Relaxed structures from a DFT study of acetic acid adsorbed on Co(0001), with a full layer of H in fcc hollows

They can include metastable forms and reference structures, such as a clean host or a free molecule. Learned potentials proposed many of the starting structures, and made any amorphous part.

A slab (C2Co64H20O2, net moment 115.7 μB), relaxed in r2SCAN+rVV10 with the first 32 atoms held:
88
Lattice="9.8533 0 0 -4.9267 8.5332 0 0 0 28" pbc="T T F"
Co 0 1.422 5
Co 2.463 1.422 5
Co 4.927 1.422 5
Co 7.39 1.422 5
Co -1.232 3.555 5
Co 1.232 3.555 5
Co 3.695 3.555 5
Co 6.158 3.555 5
Co -2.463 5.689 5
Co 0 5.689 5
Co 2.463 5.689 5
Co 4.927 5.689 5
Co -3.695 7.822 5
Co -1.232 7.822 5
Co 1.232 7.822 5
Co 3.695 7.822 5
Co 1.232 0.711 7.001
Co 3.695 0.711 7.001
Co 6.158 0.711 7.001
Co 8.622 0.711 7.001
Co 0 2.844 7.001
Co 2.463 2.844 7.001
Co 4.927 2.844 7.001
Co 7.39 2.844 7.001
Co -1.232 4.978 7.001
Co 1.232 4.978 7.001
Co 3.695 4.978 7.001
Co 6.158 4.978 7.001
Co -2.463 7.111 7.001
Co 0 7.111 7.001
Co 2.463 7.111 7.001
Co 4.927 7.111 7.001
Co -0.025 1.436 9.054
Co 2.438 1.436 9.055
Co 4.901 1.436 9.054
Co 7.364 1.436 9.054
Co -1.257 3.569 9.053
Co 1.207 3.57 9.055
Co 3.67 3.57 9.052
Co 6.133 3.569 9.052
Co -2.488 5.704 9.052
Co -0.025 5.704 9.054
Co 2.437 5.704 9.053
Co 4.901 5.703 9.051
Co -3.72 7.837 9.052
Co -1.256 7.837 9.054
Co 1.206 7.837 9.054
Co 3.668 7.837 9.053
Co 1.21 0.723 11.04
Co 3.668 0.725 11.038
Co 6.136 0.728 11.039
Co 8.595 0.726 11.034
Co -0.025 2.858 11.037
Co 2.439 2.857 11.036
Co 4.902 2.854 11.035
Co 7.365 2.856 11.035
Co -1.254 4.993 11.035
Co 1.206 4.991 11.036
Co 3.668 4.993 11.032
Co 6.134 4.987 11.023
Co -2.481 7.13 11.036
Co -0.027 7.122 11.037
Co 2.438 7.125 11.037
Co 4.897 7.128 11.027
H 4.892 4.273 11.944
H 7.38 4.271 11.947
H 6.143 6.423 11.926
H 2.44 0.009 11.975
H 4.906 0.013 11.958
H 7.37 0.01 11.964
H 9.831 0.018 11.955
H 1.21 2.144 11.964
H 3.675 2.146 11.965
H 8.6 2.146 11.961
H 6.137 2.152 11.968
H -0.021 4.278 11.963
H 2.442 4.278 11.959
H -1.261 6.409 11.969
H 1.211 6.412 11.964
H 3.674 6.408 11.957
H 3.065 5.482 14.337
H -3.884 7.354 14.338
O 6.195 5.088 14.371
C 5.171 5.679 14.61
O 5.091 7.029 14.591
H 3.911 3.981 14.82
C 3.856 5.057 14.957
H 3.611 5.287 15.996

A slab (C2Co64H20O2, net moment 115.7 μB), relaxed in r2SCAN+rVV10 with the first 32 atoms held:
88
Lattice="9.8533 0 0 -4.9267 8.5332 0 0 0 28" pbc="T T F"
Co 0 1.422 5
Co 2.463 1.422 5
Co 4.927 1.422 5
Co 7.39 1.422 5
Co -1.232 3.555 5
Co 1.232 3.555 5
Co 3.695 3.555 5
Co 6.158 3.555 5
Co -2.463 5.689 5
Co 0 5.689 5
Co 2.463 5.689 5
Co 4.927 5.689 5
Co -3.695 7.822 5
Co -1.232 7.822 5
Co 1.232 7.822 5
Co 3.695 7.822 5
Co 1.232 0.711 7.001
Co 3.695 0.711 7.001
Co 6.158 0.711 7.001
Co 8.622 0.711 7.001
Co 0 2.844 7.001
Co 2.463 2.844 7.001
Co 4.927 2.844 7.001
Co 7.39 2.844 7.001
Co -1.232 4.978 7.001
Co 1.232 4.978 7.001
Co 3.695 4.978 7.001
Co 6.158 4.978 7.001
Co -2.463 7.111 7.001
Co 0 7.111 7.001
Co 2.463 7.111 7.001
Co 4.927 7.111 7.001
Co -0.025 1.435 9.052
Co 2.439 1.436 9.052
Co 4.902 1.437 9.055
Co 7.365 1.437 9.053
Co -1.257 3.57 9.052
Co 1.208 3.57 9.051
Co 3.672 3.571 9.053
Co 6.133 3.57 9.054
Co -2.489 5.703 9.054
Co -0.025 5.703 9.053
Co 2.44 5.703 9.054
Co 4.902 5.703 9.054
Co -3.72 7.835 9.053
Co -1.256 7.837 9.055
Co 1.207 7.836 9.055
Co 3.67 7.836 9.053
Co 1.209 0.72 11.028
Co 3.67 0.727 11.042
Co 6.135 0.725 11.034
Co 8.598 0.724 11.034
Co -0.028 2.86 11.021
Co 2.449 2.861 11.034
Co 4.902 2.856 11.037
Co 7.364 2.861 11.038
Co -1.26 4.993 11.035
Co 1.211 4.993 11.033
Co 3.667 4.991 11.038
Co 6.138 4.991 11.037
Co -2.486 7.123 11.035
Co -0.024 7.124 11.037
Co 2.44 7.124 11.037
Co 4.901 7.125 11.036
H 1.222 2.147 11.925
H 8.591 2.14 11.95
H -0.022 4.291 11.941
H 2.447 0.009 11.96
H 4.904 0.013 11.963
H 7.369 0.011 11.959
H 9.83 0.015 11.958
H 3.672 2.144 11.975
H 6.14 2.146 11.963
H 2.438 4.272 11.967
H 4.906 4.28 11.957
H 7.374 4.275 11.97
H -1.251 6.41 11.963
H 1.212 6.412 11.963
H 3.674 6.411 11.966
H 6.137 6.414 11.961
H 8.563 0.293 14.314
H 1.954 1.503 14.342
O 0.26 3.024 14.372
O 1.174 0.988 14.6
C 0.131 1.849 14.617
H 7.876 1.848 14.868
C 8.707 1.156 14.966
H 8.763 0.782 15.99

A slab (C2Co64H20O2, net moment 115.7 μB), relaxed in r2SCAN+rVV10 with the first 32 atoms held:
88
Lattice="9.8533 0 0 -4.9267 8.5332 0 0 0 28" pbc="T T F"
Co 0 1.422 5
Co 2.463 1.422 5
Co 4.927 1.422 5
Co 7.39 1.422 5
Co -1.232 3.555 5
Co 1.232 3.555 5
Co 3.695 3.555 5
Co 6.158 3.555 5
Co -2.463 5.689 5
Co 0 5.689 5
Co 2.463 5.689 5
Co 4.927 5.689 5
Co -3.695 7.822 5
Co -1.232 7.822 5
Co 1.232 7.822 5
Co 3.695 7.822 5
Co 1.232 0.711 7.001
Co 3.695 0.711 7.001
Co 6.158 0.711 7.001
Co 8.622 0.711 7.001
Co 0 2.844 7.001
Co 2.463 2.844 7.001
Co 4.927 2.844 7.001
Co 7.39 2.844 7.001
Co -1.232 4.978 7.001
Co 1.232 4.978 7.001
Co 3.695 4.978 7.001
Co 6.158 4.978 7.001
Co -2.463 7.111 7.001
Co 0 7.111 7.001
Co 2.463 7.111 7.001
Co 4.927 7.111 7.001
Co -0.025 1.436 9.052
Co 2.439 1.437 9.052
Co 4.903 1.437 9.054
Co 7.365 1.437 9.053
Co -1.258 3.57 9.053
Co 1.207 3.57 9.052
Co 3.671 3.57 9.054
Co 6.133 3.57 9.054
Co -2.489 5.702 9.054
Co -0.024 5.702 9.054
Co 2.439 5.702 9.055
Co 4.902 5.702 9.054
Co -3.72 7.835 9.052
Co -1.256 7.836 9.053
Co 1.207 7.836 9.055
Co 3.67 7.836 9.052
Co 1.208 0.72 11.022
Co 3.674 0.726 11.034
Co 6.133 0.725 11.036
Co 8.596 0.727 11.034
Co -0.029 2.861 11.027
Co 2.447 2.864 11.034
Co 4.9 2.855 11.037
Co 7.365 2.858 11.036
Co -1.257 4.993 11.034
Co 1.21 4.99 11.041
Co 3.669 4.992 11.038
Co 6.136 4.995 11.038
Co -2.487 7.122 11.035
Co -0.024 7.125 11.037
Co 2.44 7.123 11.035
Co 4.903 7.121 11.037
H 2.454 0.005 11.945
H 9.821 0.007 11.947
H 1.217 2.155 11.924
H 4.907 0.012 11.963
H 7.369 0.011 11.958
H 3.667 2.142 11.968
H 6.138 2.145 11.963
H 8.601 2.142 11.959
H -0.022 4.284 11.957
H 2.441 4.276 11.975
H 4.907 4.279 11.959
H 7.37 4.277 11.964
H -1.253 6.413 11.962
H 1.211 6.41 11.964
H 3.676 6.412 11.965
H 6.137 6.418 11.969
H 8.137 1.006 14.312
H 1.008 3.142 14.339
O 1.423 0.904 14.372
C 0.353 1.407 14.616
O 0.162 2.746 14.597
H 4.179 8.141 14.864
C 8.948 0.678 14.964
H 8.658 0.92 15.987

A slab (C2Co64H20O2, net moment 115.7 μB), relaxed in r2SCAN+rVV10 with the first 32 atoms held:
88
Lattice="9.8533 0 0 -4.9267 8.5332 0 0 0 28" pbc="T T F"
Co 0 1.422 5
Co 2.463 1.422 5
Co 4.927 1.422 5
Co 7.39 1.422 5
Co -1.232 3.555 5
Co 1.232 3.555 5
Co 3.695 3.555 5
Co 6.158 3.555 5
Co -2.463 5.689 5
Co 0 5.689 5
Co 2.463 5.689 5
Co 4.927 5.689 5
Co -3.695 7.822 5
Co -1.232 7.822 5
Co 1.232 7.822 5
Co 3.695 7.822 5
Co 1.232 0.711 7.001
Co 3.695 0.711 7.001
Co 6.158 0.711 7.001
Co 8.622 0.711 7.001
Co 0 2.844 7.001
Co 2.463 2.844 7.001
Co 4.927 2.844 7.001
Co 7.39 2.844 7.001
Co -1.232 4.978 7.001
Co 1.232 4.978 7.001
Co 3.695 4.978 7.001
Co 6.158 4.978 7.001
Co -2.463 7.111 7.001
Co 0 7.111 7.001
Co 2.463 7.111 7.001
Co 4.927 7.111 7.001
Co -0.025 1.436 9.055
Co 2.439 1.436 9.055
Co 4.902 1.435 9.054
Co 7.365 1.435 9.054
Co -1.256 3.569 9.052
Co 1.207 3.569 9.054
Co 3.67 3.57 9.053
Co 6.134 3.569 9.051
Co -2.487 5.703 9.052
Co -0.023 5.704 9.053
Co 2.439 5.704 9.054
Co 4.901 5.704 9.053
Co -3.72 7.836 9.053
Co -1.256 7.837 9.053
Co 1.208 7.836 9.054
Co 3.67 7.836 9.054
Co 1.208 0.725 11.035
Co 3.672 0.725 11.037
Co 6.132 0.728 11.038
Co 8.599 0.727 11.037
Co 7.368 2.848 11.035
Co -0.026 2.857 11.041
Co 2.441 2.858 11.038
Co 4.904 2.854 11.033
Co -1.251 4.993 11.027
Co 1.21 4.992 11.034
Co 3.668 4.994 11.036
Co 6.131 4.994 11.022
Co -2.486 7.125 11.034
Co -0.024 7.126 11.036
Co 2.442 7.121 11.037
Co 4.899 7.125 11.038
H 4.895 4.273 11.943
H 7.374 4.267 11.925
H 6.138 6.425 11.95
H 2.443 0.012 11.959
H 4.906 0.012 11.967
H 7.369 0.011 11.957
H 9.833 0.009 11.964
H 1.209 2.147 11.963
H 3.674 2.144 11.963
H 8.601 2.149 11.976
H 6.141 2.153 11.968
H -0.015 4.276 11.957
H 2.445 4.279 11.963
H -1.256 6.412 11.957
H 1.208 6.412 11.962
H 3.68 6.41 11.97
H -1.541 3.929 14.33
H -1.969 7.365 14.313
O 6.18 4.729 14.37
O -1.444 4.857 14.592
C -2.69 5.384 14.615
H -3.662 7.254 14.876
C -2.664 6.837 14.968
H -2.3 6.957 15.99

A slab (C2Co64H20O2, net moment 115.8 μB), relaxed in r2SCAN+rVV10 with the first 32 atoms held:
88
Lattice="9.8533 0 0 -4.9267 8.5332 0 0 0 28" pbc="T T F"
Co 0 1.422 5
Co 2.463 1.422 5
Co 4.927 1.422 5
Co 7.39 1.422 5
Co -1.232 3.555 5
Co 1.232 3.555 5
Co 3.695 3.555 5
Co 6.158 3.555 5
Co -2.463 5.689 5
Co 0 5.689 5
Co 2.463 5.689 5
Co 4.927 5.689 5
Co -3.695 7.822 5
Co -1.232 7.822 5
Co 1.232 7.822 5
Co 3.695 7.822 5
Co 1.232 0.711 7.001
Co 3.695 0.711 7.001
Co 6.158 0.711 7.001
Co 8.622 0.711 7.001
Co 0 2.844 7.001
Co 2.463 2.844 7.001
Co 4.927 2.844 7.001
Co 7.39 2.844 7.001
Co -1.232 4.978 7.001
Co 1.232 4.978 7.001
Co 3.695 4.978 7.001
Co 6.158 4.978 7.001
Co -2.463 7.111 7.001
Co 0 7.111 7.001
Co 2.463 7.111 7.001
Co 4.927 7.111 7.001
Co 4.903 1.442 9.046
Co 7.365 1.444 9.043
Co -1.251 3.566 9.037
Co 3.665 3.566 9.035
Co -0.031 5.7 9.044
Co 2.445 5.7 9.043
Co -3.719 7.842 9.035
Co -1.26 7.832 9.046
Co 3.676 7.832 9.043
Co -0.021 1.439 9.074
Co 2.437 1.436 9.075
Co 1.205 3.565 9.072
Co 6.133 3.572 9.053
Co -2.49 5.701 9.052
Co 4.904 5.702 9.051
Co 1.207 7.837 9.056
Co 3.715 0.699 11.002
Co 6.138 0.721 11.047
Co 8.56 0.698 10.994
Co 4.909 2.865 11.03
Co 7.36 2.864 11.022
Co -1.262 4.993 11.027
Co 1.208 5.037 10.993
Co 3.687 4.989 11.022
Co 6.136 4.991 11.034
Co -2.488 7.117 11.026
Co -0.02 7.125 11.046
Co 2.438 7.127 11.037
Co 4.911 7.116 11.019
Co 1.211 0.732 11.1
Co 2.433 2.849 11.088
Co -0.016 2.859 11.104
H 3.722 2.109 11.941
H 8.549 2.108 11.925
H -0.021 4.344 11.939
H 2.449 4.341 11.915
H 3.675 6.408 11.938
H -2.427 8.519 11.943
H 4.849 8.513 11.93
H 4.924 0.002 11.983
H 7.361 0.002 11.977
H 6.138 2.148 11.958
H 4.906 4.284 11.97
H 7.371 4.279 11.962
H -1.254 6.409 11.958
H 1.215 6.429 11.971
H 6.136 6.412 11.962
O 1.221 2.147 12.503
C 1.395 2.139 13.92
H 2.503 3.718 14.018
H 2.256 1.478 14.105
H -0.115 0.651 14.241
H -0.675 2.333 14.392
O 1.653 3.433 14.377
C 0.147 1.645 14.602
H 0.309 1.605 15.679

A slab (C2Co64H20O2, net moment 98.7 μB), relaxed in rev-vdW-DF2 with the first 32 atoms held:
88
Lattice="9.8918 0 0 -4.9459 8.5665 0 0 0 28.1092" pbc="T T F"
Co 0 1.428 5.019
Co 2.473 1.428 5.019
Co 4.946 1.428 5.019
Co 7.419 1.428 5.019
Co -1.237 3.569 5.019
Co 1.237 3.569 5.019
Co 3.709 3.569 5.019
Co 6.182 3.569 5.019
Co -2.473 5.711 5.019
Co 0 5.711 5.019
Co 2.473 5.711 5.019
Co 4.946 5.711 5.019
Co -3.709 7.853 5.019
Co -1.237 7.853 5.019
Co 1.237 7.853 5.019
Co 3.709 7.853 5.019
Co 1.237 0.714 7.028
Co 3.709 0.714 7.028
Co 6.182 0.714 7.028
Co 8.656 0.714 7.028
Co 0 2.855 7.028
Co 2.473 2.855 7.028
Co 4.946 2.855 7.028
Co 7.419 2.855 7.028
Co -1.237 4.997 7.028
Co 1.237 4.997 7.028
Co 3.709 4.997 7.028
Co 6.182 4.997 7.028
Co -2.473 7.139 7.028
Co 0 7.139 7.028
Co 2.473 7.139 7.028
Co 4.946 7.139 7.028
Co -0.001 1.429 9.048
Co 2.472 1.428 9.049
Co 4.945 1.428 9.048
Co 7.418 1.427 9.047
Co -1.237 3.569 9.047
Co 1.235 3.57 9.049
Co 3.708 3.57 9.048
Co 6.181 3.569 9.047
Co -2.474 5.712 9.046
Co 0 5.712 9.047
Co 2.472 5.712 9.048
Co 4.944 5.712 9.047
Co -3.711 7.854 9.047
Co -1.237 7.854 9.047
Co 1.236 7.853 9.049
Co 3.708 7.853 9.048
Co 1.234 0.715 11.029
Co 3.709 0.715 11.03
Co 6.18 0.717 11.031
Co 8.653 0.714 11.031
Co -0.002 2.857 11.032
Co 2.472 2.857 11.031
Co 4.944 2.857 11.028
Co 7.417 2.854 11.026
Co -1.238 4.998 11.025
Co 1.236 4.999 11.029
Co 3.709 4.998 11.03
Co 6.178 4.998 11.023
Co -2.474 7.139 11.027
Co -0.001 7.14 11.029
Co 2.471 7.139 11.031
Co 4.943 7.139 11.029
H 2.468 0.002 11.949
H -0.004 4.286 11.95
H 7.416 4.282 11.934
H -3.714 6.431 11.945
H -1.243 6.427 11.948
H 4.941 0.003 11.954
H 7.414 0.003 11.953
H 9.887 0.001 11.953
H 1.23 2.145 11.953
H 3.705 2.144 11.953
H 6.178 2.148 11.953
H 8.651 2.146 11.954
H 2.469 4.287 11.953
H 4.939 4.284 11.95
H 1.23 6.427 11.953
H 3.708 6.427 11.954
H -2.315 7.379 14.338
H -1.243 4.06 14.512
O 6.391 4.452 14.494
O -1.325 5.013 14.726
C -2.658 5.297 14.718
H -3.978 6.966 14.889
C -2.913 6.748 15.011
H -2.599 6.978 16.039

A slab (C2Co64H20O2, net moment 100.5 μB), relaxed in vdW-DF2 with the first 32 atoms held:
88
Lattice="10.2031 0 0 -5.1016 8.8362 0 0 0 28.994" pbc="T T F"
Co 0 1.472 5.178
Co 2.55 1.472 5.178
Co 5.102 1.472 5.178
Co 7.652 1.472 5.178
Co -1.276 3.681 5.178
Co 1.276 3.681 5.178
Co 3.826 3.681 5.178
Co 6.377 3.681 5.178
Co -2.55 5.891 5.178
Co 0 5.891 5.178
Co 2.55 5.891 5.178
Co 5.102 5.891 5.178
Co -3.826 8.1 5.178
Co -1.276 8.1 5.178
Co 1.276 8.1 5.178
Co 3.826 8.1 5.178
Co 1.276 0.736 7.25
Co 3.826 0.736 7.25
Co 6.377 0.736 7.25
Co 8.928 0.736 7.25
Co 0 2.945 7.25
Co 2.55 2.945 7.25
Co 5.102 2.945 7.25
Co 7.652 2.945 7.25
Co -1.276 5.155 7.25
Co 1.276 5.155 7.25
Co 3.826 5.155 7.25
Co 6.377 5.155 7.25
Co -2.55 7.363 7.25
Co 0 7.363 7.25
Co 2.55 7.363 7.25
Co 5.102 7.363 7.25
Co -0.003 1.474 9.334
Co 2.548 1.474 9.334
Co 5.099 1.474 9.333
Co 7.65 1.473 9.332
Co -1.278 3.682 9.332
Co 1.272 3.683 9.334
Co 3.823 3.683 9.333
Co 6.374 3.682 9.331
Co -2.553 5.892 9.33
Co -0.002 5.893 9.332
Co 2.547 5.893 9.333
Co 5.097 5.893 9.331
Co -3.83 8.102 9.331
Co -1.277 8.102 9.332
Co 1.273 8.101 9.334
Co 3.823 8.101 9.333
Co 1.27 0.739 11.379
Co 3.822 0.739 11.381
Co 6.372 0.74 11.381
Co 8.923 0.738 11.381
Co -0.005 2.948 11.383
Co 2.547 2.948 11.38
Co 5.097 2.947 11.378
Co 7.648 2.945 11.376
Co -1.278 5.157 11.374
Co 1.271 5.157 11.38
Co 3.822 5.157 11.38
Co 6.37 5.156 11.37
Co -2.554 7.367 11.373
Co -0.005 7.366 11.379
Co 2.547 7.365 11.381
Co 5.095 7.366 11.378
H 2.543 0.002 12.27
H 5.093 0.005 12.273
H 7.644 0.005 12.272
H 10.196 0.002 12.273
H 1.266 2.213 12.273
H 3.818 2.213 12.272
H 6.37 2.217 12.272
H 8.92 2.214 12.275
H -0.009 4.422 12.273
H 2.543 4.423 12.272
H 5.089 4.421 12.264
H 7.648 4.419 12.252
H -1.288 6.632 12.266
H 1.266 6.632 12.272
H 3.821 6.632 12.274
H 6.37 6.636 12.259
H -2.609 7.722 14.792
O 6.458 4.747 14.917
H -1.448 4.431 14.989
C -2.933 5.624 15.141
O -1.574 5.381 15.176
H 5.914 7.275 15.212
C -3.238 7.081 15.412
H -3.015 7.309 16.456
